Relaxed crystal structures

BaCdGa4O8 (Imm2), relaxed in HSE06:
{"group": "Imm2", "cell": {"a": 8.166, "b": 9.165, "c": 5.153}, "sites": [["Ba", "2a", 0, 0, 0], ["Cd", "2b", 0, 0.5, 0.4237], ["Ga", "8e", 0.2093, 0.3338, 0.9512], ["O", "4c", 0.1861, 0, 0.5566], ["O", "4d", 0, 0.3292, 0.085], ["O", "8e", 0.204, 0.3348, 0.5927]]}

BaCd(CO3)2 (R-3c), relaxed in HSE06:
{"group": "R-3c", "cell": {"a": 5.159, "c": 36.446}, "sites": [["Ba", "6a", 0, 0, 0.25], ["Cd", "6b", 0, 0, 0], ["C", "12c", 0, 0, 0.371], ["O", "36f", 0.2781, 0.3955, 0.0385]]}

BaCd(SO4)2 (C2/m), relaxed in HSE06:
{"group": "C2/m", "cell": {"a": 8.556, "b": 5.364, "c": 8.128, "beta": 93.41}, "sites": [["Ba", "2c", 0, 0, 0.5], ["Cd", "2a", 0, 0, 0], ["S", "4i", 0.3705, 0, 0.2263], ["O", "4i", 0.2517, 0, 0.0914], ["O", "4i", 0.3058, 0, 0.3909], ["O", "8j", 0.4701, 0.2254, 0.2156]]}

BaCd(SO4)2 (R-3m), relaxed in HSE06:
{"group": "R-3m", "cell": {"a": 5.41, "c": 18.58}, "sites": [["Ba", "3a", 0, 0, 0], ["Cd", "3b", 0, 0, 0.5], ["S", "6c", 0, 0, 0.2251], ["O", "6c", 0, 0, 0.147], ["O", "18h", 0.1485, 0.8515, 0.253]]}

BaCd(SO4)2 (P-3), relaxed in HSE06:
{"group": "P-3", "cell": {"a": 5.144, "c": 7.877}, "sites": [["Ba", "1b", 0, 0, 0.5], ["Cd", "1a", 0, 0, 0], ["S", "2d", "1/3", "2/3", 0.2537], ["O", "2d", "1/3", "2/3", 0.441], ["O", "6g", 0.2625, 0.3662, 0.1951]]}

BaCd(SO4)2 (P-3c1), relaxed in HSE06:
{"group": "P-3c1", "cell": {"a": 5.138, "c": 15.755}, "sites": [["Ba", "2a", 0, 0, 0.25], ["Cd", "2b", 0, 0, 0], ["S", "4d", "1/3", "2/3", 0.1268], ["O", "4d", "1/3", "2/3", 0.2204], ["O", "12g", 0.2636, 0.3663, 0.0975]]}

BaCd(SO4)2 (P321), relaxed in HSE06:
{"group": "P321", "cell": {"a": 5.176, "c": 7.87}, "sites": [["Ba", "1b", 0, 0, 0.5], ["Cd", "1a", 0, 0, 0], ["S", "2d", "1/3", "2/3", 0.2562], ["O", "2d", "1/3", "2/3", 0.4435], ["O", "6g", 0.2479, 0.3641, 0.1974]]}

BaCd(SO4)2 (C2/c), relaxed in HSE06:
{"group": "C2/c", "cell": {"a": 8.571, "b": 5.353, "c": 16.212, "beta": 92.73}, "sites": [["Ba", "4e", 0, 1.0397, 0.25], ["Cd", "4a", 0, 0, 0], ["S", "8f", 0.1321, 0.5021, 0.3873], ["O", "8f", 1.0155, 0.3006, 0.3975], ["O", "8f", 0.0515, 0.7476, 0.388], ["O", "8f", 0.1967, 0.4689, 0.305], ["O", "8f", 0.2501, 0.4904, 0.4543]]}

BaCd(SO4)2 (C2), relaxed in HSE06:
{"group": "C2", "cell": {"a": 8.485, "b": 5.279, "c": 8.188, "beta": 93.07}, "sites": [["Ba", "2a", 0, 0, 0], ["Cd", "2b", 0, -0.0088, 0.5], ["S", "4c", 0.1315, 0.4688, 0.2725], ["O", "4c", -0.0039, 0.2785, 0.7119], ["O", "4c", 0.0642, 0.7267, 0.2826], ["O", "4c", 0.1924, 0.4378, 0.1077], ["O", "4c", 0.2515, 0.4256, 0.4028]]}
